Relaxed surfaces of TlSc3Te5 (C2/m)

Miller indices refer to the conventional cell with roughly a = 23.1 Å, b = 4.2 Å, c = 25.7 Å, beta = 107.5°. A slab's termination, or an adsorbate's site, needn't be the most stable one. Unless it was free, the lattice is the bulk crystal's, which may come from another functional.

A (100) slab (12 Sc, 20 Te and 4 Tl atoms), relaxed in r2SCAN with the first 16 atoms held:
36
Lattice="4.1715 0 0 0 25.7327 0 0 0 28.0253" pbc="T T F"
Te 0 14.356 11.698
Te 0 24.093 12.285
Te 2.086 11.109 13.015
Sc 0 1.121 13.063
Sc 2.086 13.882 13.785
Te 2.086 20.792 13.752
Te 0 3.922 13.883
Sc 2.086 5.906 14.013
Sc 0 18.772 14.013
Te 0 7.89 14.142
Sc 2.086 23.662 14.24
Te 2.086 16.753 14.273
Te 2.086 0.703 15.01
Sc 0 10.691 14.962
Te 0 13.452 15.74
Te 0 23.188 16.328
Tl 0 18.119 7.91
Te 2.086 15.718 8.425
Te 2.086 11.755 8.744
Sc 0 13.634 8.961
Tl 0 9.64 10.666
Te 2.086 1.964 10.981
Te 2.086 6.084 11.012
Sc 0 4.102 11.124
Te 0 18.511 11.063
Sc 2.086 16.539 11.305
Sc 2.086 21.006 16.72
Sc 0 7.71 16.901
Te 2.086 5.728 17.013
Te 2.086 9.848 17.045
Te 0 19.033 16.962
Tl 0 2.172 17.359
Sc 0 23.911 19.064
Te 2.086 0.057 19.281
Te 2.086 21.826 19.6
Tl 0 19.426 20.116

A (10-1) slab (24 Sc, 40 Te and 8 Tl atoms), relaxed in r2SCAN with the first 44 atoms held:
72
Lattice="4.1715 0 0 0 28.9656 0 0 0 35.0409" pbc="T T F"
Sc 2.086 23.308 11.942
Sc 0 19.55 12.069
Sc 2.086 8.843 12.555
Sc 0 12.289 12.621
Sc 0 26.771 12.621
Sc 2.086 15.734 12.687
Sc 0 5.027 13.173
Sc 2.086 1.269 13.301
Te 0 21.963 13.736
Te 2.086 18.41 13.803
Te 2.086 25.387 14.048
Te 2.086 11.178 14.328
Te 0 14.694 14.354
Te 0 7.664 14.484
Te 0 28.878 14.746
Te 2.086 3.779 14.798
Sc 2.086 22.947 15.649
Sc 2.086 8.946 16.198
Tl 0 17.786 16.287
Te 2.086 20.565 17.249
Te 0 24.159 17.23
Tl 2.086 27.009 17.292
Tl 0 3.713 17.748
Te 2.086 6.562 17.811
Te 0 10.156 17.792
Tl 2.086 12.935 18.754
Sc 0 21.775 18.843
Sc 0 7.774 19.391
Te 0 26.942 20.243
Te 2.086 1.843 20.295
Te 2.086 23.058 20.557
Te 2.086 16.027 20.687
Te 0 19.543 20.713
Te 0 5.334 20.993
Te 0 12.311 21.238
Te 2.086 8.758 21.305
Sc 0 0.487 21.74
Sc 2.086 25.694 21.868
Sc 2.086 3.95 22.42
Sc 0 14.987 22.354
Sc 2.086 18.433 22.42
Sc 0 21.878 22.486
Sc 2.086 11.172 22.972
Sc 0 7.413 23.099
Te 0 14.887 7.314
Te 0 0.683 7.883
Tl 2.086 26.66 8.337
Sc 2.086 15.499 8.973
Tl 0 7.224 9.173
Sc 2.086 1.468 9.593
Te 2.086 20.857 10.51
Te 0 24.75 10.496
Te 0 16.924 10.748
Te 0 9.864 10.875
Te 2.086 13.346 10.932
Te 2.086 28.163 11.212
Te 0 2.633 11.441
Te 2.086 6.125 11.391
Te 0 24.596 23.649
Te 2.086 28.088 23.6
Te 0 2.559 23.829
Te 0 17.375 24.109
Te 2.086 20.858 24.166
Te 2.086 13.798 24.293
Te 2.086 5.971 24.545
Te 0 9.864 24.531
Sc 0 0.288 25.448
Tl 2.086 23.497 25.868
Sc 0 15.223 26.068
Tl 0 4.061 26.704
Te 2.086 1.073 27.158
Te 2.086 15.835 27.727

A (20-1) slab (12 Sc, 20 Te and 4 Tl atoms), relaxed in r2SCAN with the first 18 atoms held:
36
Lattice="4.1715 0 0 2.0858 24.836 0 0 0 28.9103" pbc="T T F"
Tl 2.086 5.385 11.66
Sc 2.086 15.088 11.836
Tl 2.086 24.791 12.013
Te 4.172 13.253 12.601
Te 2.086 19.946 12.708
Sc 4.172 10.379 13.11
Te 4.172 7.56 13.64
Sc 4.172 18.002 13.827
Te 4.172 23.237 14.049
Te 2.086 16.186 14.62
Te 4.172 2.033 15.009
Te 2.086 10.869 15.041
Sc 2.086 21.506 15.192
Sc 2.086 8.042 15.582
Sc 2.086 0.42 16.13
Tl 4.172 13.463 16.222
Te 4.172 19.718 16.193
Te 2.086 5.254 16.42
Te 4.172 10.24 7.597
Tl 4.172 16.847 7.846
Te 2.086 19.636 8.645
Sc 2.086 8.541 8.743
Te 2.086 13.97 9.083
Te 4.172 6.637 9.376
Sc 4.172 12.075 9.779
Sc 4.172 19.64 10.562
Te 2.086 10.217 11.031
Te 4.172 16.897 11.053
Te 2.086 23.384 17.403
Sc 4.172 3.572 17.623
Te 4.172 8.584 17.707
Te 2.086 1.879 18.689
Sc 2.086 6.698 18.802
Sc 4.172 23.962 19.623
Te 4.172 5.231 20.04
Te 2.086 23.756 21.367

A (101) slab (24 Sc, 40 Te and 8 Tl atoms), relaxed in r2SCAN with the first 29 atoms held:
72
Lattice="4.1715 0 0 0 39.4392 0 0 0 29.0739" pbc="T T F"
Tl 0 18.3 11.777
Te 0 30.425 11.886
Te 2.086 0.113 12.085
Te 2.086 20.838 12.121
Te 0 10.457 12.189
Tl 0 36.613 12.347
Sc 0 1.867 13.144
Sc 2.086 12.277 13.102
Sc 0 22.688 13.061
Sc 2.086 31.997 13.102
Tl 0 27.381 13.858
Te 0 14.097 14.016
Te 2.086 3.717 14.084
Te 2.086 24.441 14.12
Te 0 33.569 14.319
Tl 0 6.254 14.427
Te 2.086 17.654 14.646
Te 2.086 36.868 15.185
Te 2.086 30.119 15.433
Te 0 21.299 15.645
Te 2.086 10.823 15.686
Te 0 0.857 15.91
Sc 0 16.203 16.026
Sc 0 12.595 16.534
Sc 0 31.707 16.619
Sc 0 35.432 16.566
Sc 2.086 19.508 16.835
Sc 2.086 23.233 16.782
Sc 2.086 2.905 16.868
Te 0 26.668 7.423
Te 0 6.36 7.948
Te 2.086 30.532 8.305
Te 0 39.192 8.262
Te 2.086 10.138 8.598
Te 0 19.776 8.583
Sc 2.086 25.471 8.966
Sc 2.086 1.098 9.431
Sc 2.086 21.416 9.404
Sc 0 28.705 9.439
Sc 2.086 5.184 9.52
Sc 0 32.183 9.729
Sc 0 11.914 9.811
Sc 0 8.417 9.918
Te 0 23.619 10.033
Te 0 3.241 10.379
Te 2.086 13.725 10.547
Te 2.086 33.854 10.72
Te 2.086 27.324 11.004
Te 2.086 7.129 11.52
Te 0 4.816 17.487
Te 2.086 14.611 17.523
Sc 2.086 38.794 17.457
Te 0 25.066 17.592
Te 2.086 33.625 17.788
Te 0 18.08 18.221
Tl 2.086 8.866 18.468
Te 0 37.243 18.777
Te 2.086 21.567 19.113
Tl 2.086 27.228 19.232
Te 0 30.269 19.158
Te 0 11.391 19.29
Te 2.086 1.528 19.392
Sc 0 23.536 20.016
Sc 0 3.665 20.109
Sc 2.086 13.314 20.052
Sc 2.086 32.059 20.173
Tl 2.086 17.219 20.93
Te 2.086 5.037 21.292
Tl 2.086 35.862 21.307
Te 0 14.707 21.418
Te 2.086 24.798 21.421
Te 0 33.334 21.669
